Relaxed structures: R-3m PtCoO2(0001) on P63/mmc Ta4AlC3(0001)

9 cells of PtCoO2(0001) on 7 of Ta4AlC3(0001), with [11-20] along [5-4-10]; the film is strained by −2.3% and −2.3% in the plane and +1.1% along its normal. The learned potential PET-MAD placed the film on the substrate, for up to three pairs of terminations. DFT then relaxed up to 6 Å on each side of the interface, with the rest of the substrate held and the rest of the film rigid, and the same atoms of each slab alone.

The interface (7 Al, 21 C, 18 Co, 36 O, 18 Pt and 28 Ta atoms), relaxed in r2SCAN+rVV10:
128
Lattice="-1.5592 8.102 0 -6.2369 -5.4013 0 0 0 35.84" pbc="T T F"
Al -6.237 -1.805 6.88
Al -3.118 -1.805 6.88
Al -4.677 0.896 6.88
Al -1.559 0.896 6.88
Al -6.237 3.597 6.88
Al -3.118 3.597 6.88
Al -1.559 6.297 6.88
Ta -4.681 -2.697 9.073
Ta -6.241 0.004 9.073
Ta -3.122 0.004 9.073
Ta -0.004 0.004 9.073
Ta -4.681 2.705 9.073
Ta -1.563 2.705 9.073
Ta -3.122 5.405 9.073
C -6.239 -3.6 10.266
C -4.68 -0.899 10.266
C -1.561 -0.899 10.266
C -6.239 1.801 10.266
C -3.12 1.801 10.266
C -4.68 4.502 10.266
C -1.561 4.502 10.266
Ta -6.238 -1.801 11.553
Ta -3.12 -1.801 11.553
Ta -4.679 0.899 11.553
Ta -1.56 0.899 11.553
Ta -6.238 3.6 11.553
Ta -3.12 3.6 11.553
Ta -1.56 6.3 11.553
C -4.679 -2.704 12.868
C -6.24 -0.007 12.868
C -3.119 -0.003 12.864
C -4.678 2.696 12.871
C -1.553 2.697 12.869
C -3.114 5.398 12.868
C -1.558 8.096 12.867
Ta -6.245 -3.625 14.214
Ta -4.67 -0.901 14.208
Ta -1.565 -0.899 14.191
Ta -6.255 1.783 14.197
Ta -3.107 1.786 14.206
Ta -4.687 4.516 14.204
Ta -1.585 4.506 14.219
C -6.228 -1.801 15.431
C -3.145 -1.796 15.489
C -4.669 0.894 15.475
C -1.544 0.924 15.506
C -6.233 3.596 15.487
C -3.122 3.597 15.496
C -1.553 6.268 15.502
Ta -4.683 2.685 16.622
Ta -4.727 -2.737 16.708
Ta -6.154 -0.044 16.716
Ta -3.073 -0.014 16.694
Ta -1.534 2.768 16.711
Ta -3.159 5.424 16.701
Ta -1.569 8.05 16.699
Pt -5.613 -4.344 18.939
Pt -6.178 -1.75 18.89
Pt -1.542 -0.83 18.881
Pt -6.81 1.081 18.936
Pt -2.481 4.448 18.948
Pt -3.48 -2.631 18.951
Pt -4.272 0.097 18.953
Pt -2.134 1.759 18.958
Pt -4.637 2.783 19.052
O -6.199 -1.734 21.133
O -1.528 -0.835 21.135
O -5.676 -4.433 21.159
O -3.593 -2.635 21.163
O -4.13 0.075 21.164
O -6.729 0.977 21.159
O -2.052 1.858 21.17
O -4.643 2.768 21.233
O -2.565 4.56 21.165
Co -5.162 -2.931 22.138
Co -3.083 -1.132 22.137
Co -5.687 -0.233 22.137
Co -1.005 0.665 22.136
Co -1.522 3.365 22.14
Co -2.048 6.069 22.134
Co -3.604 1.565 22.168
Co -6.207 2.469 22.162
Co -4.121 4.269 22.165
O -4.644 -1.429 23.142
O -2.556 0.36 23.147
O -0.482 2.165 23.142
O -1.008 4.869 23.142
O -3.601 5.78 23.146
O -1.536 7.566 23.144
O -5.171 1.26 23.156
O -3.074 3.07 23.157
O -5.688 3.976 23.155
Pt -4.641 -1.428 25.154
Pt -2.562 0.373 25.154
Pt -5.161 1.273 25.154
Pt -0.483 2.173 25.154
Pt -3.082 3.073 25.154
Pt -5.681 3.974 25.154
Pt -1.003 4.874 25.154
Pt -3.602 5.774 25.154
Pt -1.523 7.574 25.154
O -4.638 -1.424 27.121
O -2.56 0.376 27.121
O -5.158 1.276 27.121
O -0.481 2.177 27.121
O -3.079 3.077 27.121
O -5.678 3.977 27.121
O -1 4.877 27.121
O -3.599 5.777 27.121
O -1.52 7.578 27.121
Co -5.679 -4.426 28.152
Co -3.6 -2.626 28.152
Co -6.199 -1.725 28.152
Co -1.521 -0.825 28.152
Co -4.12 0.075 28.152
Co -6.718 0.975 28.152
Co -2.041 1.875 28.152
Co -4.639 2.776 28.152
Co -2.561 4.576 28.152
O -5.159 -2.926 29.051
O -3.08 -1.125 29.051
O -5.679 -0.225 29.051
O -1.001 0.675 29.051
O -3.6 1.575 29.051
O -6.199 2.476 29.051
O -1.521 3.376 29.051
O -4.12 4.276 29.051
O -2.041 6.077 29.051

The strained slab of R-3m PtCoO2(0001) alone (18 Co, 36 O and 18 Pt atoms), relaxed in r2SCAN+rVV10:
72
Lattice="-1.5592 8.102 0 -6.2369 -5.4013 0 0 0 23.04" pbc="T T F"
Pt -5.682 -4.434 6.53
Pt -3.603 -2.633 6.53
Pt -6.202 -1.733 6.53
Pt -1.524 -0.833 6.53
Pt -4.123 0.067 6.53
Pt -6.722 0.968 6.53
Pt -2.044 1.868 6.53
Pt -4.643 2.768 6.53
Pt -2.564 4.568 6.53
O -5.676 -4.417 8.628
O -3.597 -2.616 8.628
O -6.196 -1.716 8.628
O -1.518 -0.816 8.628
O -4.117 0.085 8.628
O -6.715 0.985 8.628
O -2.038 1.885 8.628
O -4.636 2.785 8.628
O -2.558 4.586 8.628
Co -5.156 -2.916 9.615
Co -3.077 -1.115 9.615
Co -5.676 -0.215 9.615
Co -0.998 0.685 9.615
Co -3.597 1.585 9.615
Co -6.196 2.486 9.615
Co -1.518 3.386 9.615
Co -4.117 4.286 9.615
Co -2.038 6.087 9.615
O -4.637 -1.416 10.62
O -2.558 0.384 10.62
O -5.156 1.284 10.62
O -0.479 2.184 10.62
O -3.077 3.085 10.62
O -5.676 3.985 10.62
O -0.998 4.885 10.62
O -3.597 5.785 10.62
O -1.518 7.586 10.62
Pt -4.636 -1.416 12.633
Pt -2.557 0.385 12.633
Pt -5.156 1.285 12.633
Pt -0.478 2.185 12.633
Pt -3.077 3.085 12.633
Pt -5.675 3.986 12.633
Pt -0.998 4.886 12.633
Pt -3.596 5.786 12.633
Pt -1.517 7.587 12.633
O -4.633 -1.412 14.6
O -2.554 0.388 14.6
O -5.153 1.289 14.6
O -0.475 2.189 14.6
O -3.074 3.089 14.6
O -5.673 3.989 14.6
O -0.995 4.889 14.6
O -3.594 5.79 14.6
O -1.515 7.59 14.6
Co -5.674 -4.414 15.631
Co -3.595 -2.613 15.631
Co -6.194 -1.713 15.631
Co -1.516 -0.813 15.631
Co -4.115 0.087 15.631
Co -6.713 0.987 15.631
Co -2.035 1.888 15.631
Co -4.634 2.788 15.631
Co -2.555 4.588 15.631
O -5.154 -2.913 16.53
O -3.075 -1.113 16.53
O -5.674 -0.213 16.53
O -0.996 0.687 16.53
O -3.595 1.588 16.53
O -6.194 2.488 16.53
O -1.516 3.388 16.53
O -4.115 4.288 16.53
O -2.036 6.089 16.53

The interface (7 Al, 21 C, 18 Co, 36 O, 18 Pt and 28 Ta atoms), relaxed in r2SCAN+rVV10:
128
Lattice="-1.5592 8.102 0 -6.2369 -5.4013 0 0 0 35.84" pbc="T T F"
Ta -6.236 -5.398 6.966
Ta -4.676 -2.697 6.966
Ta -6.236 0.004 6.966
Ta -3.117 0.004 6.966
Ta -4.676 2.704 6.966
Ta -1.558 2.704 6.966
Ta -3.117 5.405 6.966
C -6.234 -1.797 8.168
C -3.116 -1.797 8.168
C -4.675 0.903 8.168
C -1.557 0.903 8.168
C -6.234 3.604 8.168
C -3.116 3.604 8.168
C -1.557 6.305 8.168
Ta -6.233 -3.599 9.45
Ta -4.673 -0.898 9.45
Ta -1.555 -0.898 9.45
Ta -6.233 1.803 9.45
Ta -3.114 1.803 9.45
Ta -4.673 4.503 9.45
Ta -1.555 4.503 9.45
C -4.676 -2.701 10.776
C -6.235 0 10.776
C -3.116 0 10.776
C -7.794 2.7 10.776
C -4.676 2.7 10.776
C -1.557 2.7 10.776
C -3.116 5.401 10.776
Ta -6.23 -1.801 12.112
Ta -3.111 -1.801 12.11
Ta -4.667 0.904 12.111
Ta -1.557 0.902 12.111
Ta -6.228 3.601 12.111
Ta -3.107 3.593 12.111
Ta -1.551 6.304 12.106
C -6.224 -3.594 13.384
C -4.672 -0.91 13.383
C -1.571 -0.9 13.393
C -6.232 1.814 13.391
C -3.113 1.797 13.416
C -4.685 4.51 13.388
C -1.549 4.496 13.393
Ta -4.679 -2.691 14.61
Ta -6.221 0.013 14.573
Ta -3.129 -0.007 14.595
Ta -0.007 0.01 14.575
Ta -4.673 2.72 14.589
Ta -1.536 2.694 14.597
Ta -3.117 5.39 14.573
Al -1.575 6.298 16.694
Al -2.93 -2.246 16.949
Al -2.843 3.53 16.936
Al -5.153 -4.46 16.955
Al -5.948 -1.394 16.951
Al -1.775 0.742 16.951
Al -4.812 1.267 16.966
Pt -4.691 -2.692 18.813
Pt -2.59 -0.85 18.911
Pt -3.123 1.817 18.854
Pt -5.729 2.656 18.938
Pt -1.102 3.637 18.906
Pt -5.223 -0.023 18.964
Pt -0.494 0.916 18.966
Pt -3.684 4.535 18.96
Pt -1.583 6.316 19.014
O -4.692 -2.687 21.143
O -2.611 -0.879 21.174
O -5.216 0.015 21.189
O -0.529 0.909 21.189
O -3.133 1.817 21.173
O -5.729 2.714 21.186
O -1.06 3.615 21.18
O -3.651 4.52 21.189
O -1.573 6.316 21.217
Co -6.251 -2.987 22.148
Co -4.172 -1.185 22.144
Co -6.771 -0.287 22.171
Co -2.096 0.617 22.157
Co -4.689 1.517 22.161
Co -7.289 2.416 22.175
Co -2.613 3.314 22.16
Co -5.212 4.219 22.151
Co -3.134 6.018 22.17
O -5.209 -4.178 23.161
O -3.139 -2.384 23.16
O -5.725 -1.491 23.159
O -1.057 -0.579 23.168
O -3.654 0.311 23.162
O -6.246 1.214 23.17
O -1.569 2.115 23.163
O -4.174 3.021 23.164
O -2.097 4.815 23.169
Pt -5.209 -4.182 25.168
Pt -3.13 -2.381 25.168
Pt -5.728 -1.481 25.168
Pt -1.051 -0.581 25.168
Pt -3.649 0.319 25.168
Pt -6.248 1.219 25.168
Pt -1.57 2.12 25.168
Pt -4.169 3.02 25.168
Pt -2.09 4.82 25.168
O -5.206 -4.178 27.136
O -3.127 -2.378 27.136
O -5.726 -1.478 27.136
O -1.048 -0.578 27.136
O -3.647 0.323 27.136
O -6.245 1.223 27.136
O -1.568 2.123 27.136
O -4.167 3.023 27.136
O -2.088 4.824 27.136
Co -4.687 -2.679 28.167
Co -2.608 -0.879 28.167
Co -5.207 0.022 28.167
Co -0.529 0.922 28.167
Co -3.128 1.822 28.167
Co -5.727 2.722 28.167
Co -1.049 3.622 28.167
Co -3.648 4.523 28.167
Co -1.569 6.323 28.167
O -6.247 -2.979 29.065
O -4.168 -1.179 29.065
O -6.766 -0.278 29.065
O -2.089 0.622 29.065
O -4.687 1.522 29.065
O -7.286 2.422 29.065
O -2.608 3.322 29.065
O -5.207 4.223 29.065
O -3.128 6.023 29.065
